Relaxed structures from a DFT study of an ordered alloy with Sc on 1 of 2 Ga sites in GaN (P63mc); wurtzite structure, neutral GaScN2 cell of symmetry P3m1, Sc fills whole (0001) planes, in tension along [0001]

They can include metastable forms, forms that only their symmetry keeps from distorting, and reference structures, such as a clean host or a free molecule. Many lattices were held, and may come from another functional.

The crystal with its guest (GaScN2), relaxed in r2SCAN with its tensile strain held at 1% and its other strains free:
{"group": "P3m1", "cell": {"a": 3.357, "c": 5.309}, "sites": [["Ga", "1a", 0, 0, 0.5012], ["N", "1a", 0, 0, 0.8686], ["N", "1c", "2/3", "1/3", 0.3944], ["Sc", "1c", "2/3", "1/3", 0.9897]]}

The crystal with its guest (GaScN2), relaxed in r2SCAN with its tensile strain held at 2.5% and its other strains free:
{"group": "P3m1", "cell": {"a": 3.342, "c": 5.387}, "sites": [["Ga", "1a", 0, 0, 0.5027], ["N", "1a", 0, 0, 0.8665], ["N", "1c", "2/3", "1/3", 0.3928], ["Sc", "1c", "2/3", "1/3", 0.9921]]}

The crystal with its guest (GaScN2), relaxed in r2SCAN with its tensile strain held at 5% and its other strains free:
{"group": "P3m1", "cell": {"a": 3.32, "c": 5.519}, "sites": [["Ga", "1b", "1/3", "2/3", 0.5046], ["N", "1a", 0, 0, 0.3909], ["N", "1b", "1/3", "2/3", 0.8634], ["Sc", "1a", 0, 0, 0.9952]]}

The crystal with its guest (GaScN2), relaxed in r2SCAN with its tensile strain held at 7.5% and its other strains free:
{"group": "P3m1", "cell": {"a": 3.301, "c": 5.65}, "sites": [["Ga", "1b", "1/3", "2/3", 0.506], ["N", "1a", 0, 0, 0.3896], ["N", "1b", "1/3", "2/3", 0.8612], ["Sc", "1a", 0, 0, 0.9972]]}

The crystal with its guest (GaScN2), relaxed in r2SCAN with its tensile strain held at 10% and its other strains free:
{"group": "P3m1", "cell": {"a": 3.285, "c": 5.782}, "sites": [["Ga", "1a", 0, 0, 0.5068], ["N", "1a", 0, 0, 0.8598], ["N", "1c", "2/3", "1/3", 0.3891], ["Sc", "1c", "2/3", "1/3", 0.9982]]}

The crystal with its guest (GaScN2), relaxed in r2SCAN with its tensile strain held at 12.5% and its other strains free:
{"group": "P3m1", "cell": {"a": 3.273, "c": 5.913}, "sites": [["Ga", "1b", "1/3", "2/3", 0.5069], ["N", "1a", 0, 0, 0.3897], ["N", "1b", "1/3", "2/3", 0.8592], ["Sc", "1a", 0, 0, 0.9982]]}

The crystal with its guest (GaScN2), relaxed in r2SCAN with its tensile strain held at 15% and its other strains free:
{"group": "P3m1", "cell": {"a": 3.264, "c": 6.044}, "sites": [["Ga", "1a", 0, 0, 0.506], ["N", "1a", 0, 0, 0.8594], ["N", "1c", "2/3", "1/3", 0.3916], ["Sc", "1c", "2/3", "1/3", 0.9971]]}

The crystal with its guest (GaScN2), relaxed in r2SCAN with its tensile strain held at 17.5% and its other strains free:
{"group": "P3m1", "cell": {"a": 3.259, "c": 6.176}, "sites": [["Ga", "1c", "2/3", "1/3", 0.5045], ["N", "1b", "1/3", "2/3", 0.3944], ["N", "1c", "2/3", "1/3", 0.8604], ["Sc", "1b", "1/3", "2/3", 0.9947]]}

The crystal with its guest (GaScN2), relaxed in r2SCAN with its tensile strain held at 20% and its other strains free:
{"group": "P3m1", "cell": {"a": 3.258, "c": 6.307}, "sites": [["Ga", "1b", "1/3", "2/3", 0.5022], ["N", "1a", 0, 0, 0.3989], ["N", "1b", "1/3", "2/3", 0.8621], ["Sc", "1a", 0, 0, 0.9908]]}

The crystal with its guest (GaScN2), relaxed in r2SCAN with its tensile strain held at 22.5% and its other strains free:
{"group": "P3m1", "cell": {"a": 3.261, "c": 6.439}, "sites": [["Ga", "1a", 0, 0, 0.4989], ["N", "1a", 0, 0, 0.8645], ["N", "1c", "2/3", "1/3", 0.405], ["Sc", "1c", "2/3", "1/3", 0.9856]]}

The crystal with its guest (GaScN2), relaxed in r2SCAN with its tensile strain held at 21.25% and its other strains free:
{"group": "P3m1", "cell": {"a": 3.259, "c": 6.373}, "sites": [["Ga", "1b", "1/3", "2/3", 0.5005], ["N", "1a", 0, 0, 0.4019], ["N", "1b", "1/3", "2/3", 0.8632], ["Sc", "1a", 0, 0, 0.9884]]}

The crystal with its guest (GaScN2), relaxed in r2SCAN with its tensile strain held at 18.89% and its other strains free:
{"group": "P3m1", "cell": {"a": 3.258, "c": 6.249}, "sites": [["Ga", "1c", "2/3", "1/3", 0.5032], ["N", "1b", "1/3", "2/3", 0.3971], ["N", "1c", "2/3", "1/3", 0.8612], ["Sc", "1b", "1/3", "2/3", 0.9925]]}

The crystal with its guest (GaScN2), relaxed in PBEsol with its tensile strain held at 1% and its other strains free:
{"group": "P3m1", "cell": {"a": 3.349, "c": 5.279}, "sites": [["Ga", "1c", "2/3", "1/3", 0.5003], ["N", "1b", "1/3", "2/3", 0.3942], ["N", "1c", "2/3", "1/3", 0.87], ["Sc", "1b", "1/3", "2/3", 0.9894]]}

The crystal with its guest (GaScN2), relaxed in PBEsol with its tensile strain held at 2.5% and its other strains free:
{"group": "P3m1", "cell": {"a": 3.334, "c": 5.357}, "sites": [["Ga", "1a", 0, 0, 0.5019], ["N", "1a", 0, 0, 0.8677], ["N", "1c", "2/3", "1/3", 0.3925], ["Sc", "1c", "2/3", "1/3", 0.9919]]}

The crystal with its guest (GaScN2), relaxed in PBEsol with its tensile strain held at 5% and its other strains free:
{"group": "P3m1", "cell": {"a": 3.312, "c": 5.488}, "sites": [["Ga", "1a", 0, 0, 0.5041], ["N", "1a", 0, 0, 0.8645], ["N", "1c", "2/3", "1/3", 0.3902], ["Sc", "1c", "2/3", "1/3", 0.9952]]}

The crystal with its guest (GaScN2), relaxed in PBEsol with its tensile strain held at 7.5% and its other strains free:
{"group": "P3m1", "cell": {"a": 3.292, "c": 5.618}, "sites": [["Ga", "1a", 0, 0, 0.5057], ["N", "1a", 0, 0, 0.8621], ["N", "1c", "2/3", "1/3", 0.3888], ["Sc", "1c", "2/3", "1/3", 0.9975]]}

The crystal with its guest (GaScN2), relaxed in PBEsol with its tensile strain held at 10% and its other strains free:
{"group": "P3m1", "cell": {"a": 3.275, "c": 5.749}, "sites": [["Ga", "1a", 0, 0, 0.5065], ["N", "1a", 0, 0, 0.8605], ["N", "1c", "2/3", "1/3", 0.3882], ["Sc", "1c", "2/3", "1/3", 0.9988]]}

The crystal with its guest (GaScN2), relaxed in PBEsol with its tensile strain held at 12.5% and its other strains free:
{"group": "P3m1", "cell": {"a": 3.262, "c": 5.88}, "sites": [["Ga", "1a", 0, 0, 0.5068], ["N", "1a", 0, 0, 0.8597], ["N", "1c", "2/3", "1/3", 0.3884], ["Sc", "1c", "2/3", "1/3", 0.9991]]}

The crystal with its guest (GaScN2), relaxed in PBEsol with its tensile strain held at 15% and its other strains free:
{"group": "P3m1", "cell": {"a": 3.252, "c": 6.01}, "sites": [["Ga", "1b", "1/3", "2/3", 0.5062], ["N", "1a", 0, 0, 0.3898], ["N", "1b", "1/3", "2/3", 0.8596], ["Sc", "1a", 0, 0, 0.9984]]}

The crystal with its guest (GaScN2), relaxed in PBEsol with its tensile strain held at 17.5% and its other strains free:
{"group": "P3m1", "cell": {"a": 3.246, "c": 6.141}, "sites": [["Ga", "1a", 0, 0, 0.5048], ["N", "1a", 0, 0, 0.8604], ["N", "1c", "2/3", "1/3", 0.3924], ["Sc", "1c", "2/3", "1/3", 0.9964]]}

The crystal with its guest (GaScN2), relaxed in PBEsol with its tensile strain held at 22.5% and its other strains free:
{"group": "P3m1", "cell": {"a": 3.247, "c": 6.402}, "sites": [["Ga", "1c", "2/3", "1/3", 0.4997], ["N", "1b", "1/3", "2/3", 0.4018], ["N", "1c", "2/3", "1/3", 0.8642], ["Sc", "1b", "1/3", "2/3", 0.9882]]}

The crystal with its guest (GaScN2), relaxed in PBEsol with its tensile strain held at 21.25% and its other strains free:
{"group": "P3m1", "cell": {"a": 3.245, "c": 6.337}, "sites": [["Ga", "1b", "1/3", "2/3", 0.5013], ["N", "1a", 0, 0, 0.399], ["N", "1b", "1/3", "2/3", 0.863], ["Sc", "1a", 0, 0, 0.9907]]}

The crystal with its guest (GaScN2), relaxed in PBEsol with its tensile strain held at 20% and its other strains free:
{"group": "P3m1", "cell": {"a": 3.244, "c": 6.272}, "sites": [["Ga", "1a", 0, 0, 0.5027], ["N", "1a", 0, 0, 0.8618], ["N", "1c", "2/3", "1/3", 0.3967], ["Sc", "1c", "2/3", "1/3", 0.9928]]}

The crystal with its guest (GaScN2), relaxed in RPBE with its tensile strain held at 1% and its other strains free:
{"group": "P3m1", "cell": {"a": 3.403, "c": 5.408}, "sites": [["Ga", "1a", 0, 0, 0.5021], ["N", "1a", 0, 0, 0.87], ["N", "1c", "2/3", "1/3", 0.3917], ["Sc", "1c", "2/3", "1/3", 0.9901]]}

The crystal with its guest (GaScN2), relaxed in RPBE with its tensile strain held at 2.5% and its other strains free:
{"group": "P3m1", "cell": {"a": 3.39, "c": 5.489}, "sites": [["Ga", "1a", 0, 0, 0.5034], ["N", "1a", 0, 0, 0.8681], ["N", "1c", "2/3", "1/3", 0.3903], ["Sc", "1c", "2/3", "1/3", 0.9922]]}

The crystal with its guest (GaScN2), relaxed in RPBE with its tensile strain held at 5% and its other strains free:
{"group": "P3m1", "cell": {"a": 3.369, "c": 5.623}, "sites": [["Ga", "1a", 0, 0, 0.505], ["N", "1a", 0, 0, 0.8655], ["N", "1c", "2/3", "1/3", 0.3887], ["Sc", "1c", "2/3", "1/3", 0.9948]]}

The crystal with its guest (GaScN2), relaxed in RPBE with its tensile strain held at 7.5% and its other strains free:
{"group": "P3m1", "cell": {"a": 3.352, "c": 5.757}, "sites": [["Ga", "1a", 0, 0, 0.5061], ["N", "1a", 0, 0, 0.8638], ["N", "1c", "2/3", "1/3", 0.3878], ["Sc", "1c", "2/3", "1/3", 0.9963]]}

The crystal with its guest (GaScN2), relaxed in RPBE with its tensile strain held at 10% and its other strains free:
{"group": "P3m1", "cell": {"a": 3.336, "c": 5.89}, "sites": [["Ga", "1a", 0, 0, 0.5062], ["N", "1a", 0, 0, 0.8629], ["N", "1c", "2/3", "1/3", 0.3879], ["Sc", "1c", "2/3", "1/3", 0.997]]}

The crystal with its guest (GaScN2), relaxed in RPBE with its tensile strain held at 12.5% and its other strains free:
{"group": "P3m1", "cell": {"a": 3.326, "c": 6.024}, "sites": [["Ga", "1a", 0, 0, 0.5055], ["N", "1a", 0, 0, 0.8629], ["N", "1c", "2/3", "1/3", 0.3892], ["Sc", "1c", "2/3", "1/3", 0.9964]]}

The crystal with its guest (GaScN2), relaxed in RPBE with its tensile strain held at 15% and its other strains free:
{"group": "P3m1", "cell": {"a": 3.319, "c": 6.158}, "sites": [["Ga", "1a", 0, 0, 0.5039], ["N", "1a", 0, 0, 0.8639], ["N", "1c", "2/3", "1/3", 0.3916], ["Sc", "1c", "2/3", "1/3", 0.9946]]}

The crystal with its guest (GaScN2), relaxed in RPBE with its tensile strain held at 20% and its other strains free:
{"group": "P3m1", "cell": {"a": 3.318, "c": 6.426}, "sites": [["Ga", "1a", 0, 0, 0.4978], ["N", "1a", 0, 0, 0.869], ["N", "1c", "2/3", "1/3", 0.4003], ["Sc", "1c", "2/3", "1/3", 0.9869]]}

The crystal with its guest (GaScN2), relaxed in RPBE with its tensile strain held at 18.75% and its other strains free:
{"group": "P3m1", "cell": {"a": 3.317, "c": 6.359}, "sites": [["Ga", "1c", "2/3", "1/3", 0.4997], ["N", "1b", "1/3", "2/3", 0.3977], ["N", "1c", "2/3", "1/3", 0.8674], ["Sc", "1b", "1/3", "2/3", 0.9892]]}

The crystal with its guest (GaScN2), relaxed in RPBE with its tensile strain held at 17.5% and its other strains free:
{"group": "P3m1", "cell": {"a": 3.317, "c": 6.292}, "sites": [["Ga", "1a", 0, 0, 0.5013], ["N", "1a", 0, 0, 0.866], ["N", "1c", "2/3", "1/3", 0.3954], ["Sc", "1c", "2/3", "1/3", 0.9913]]}
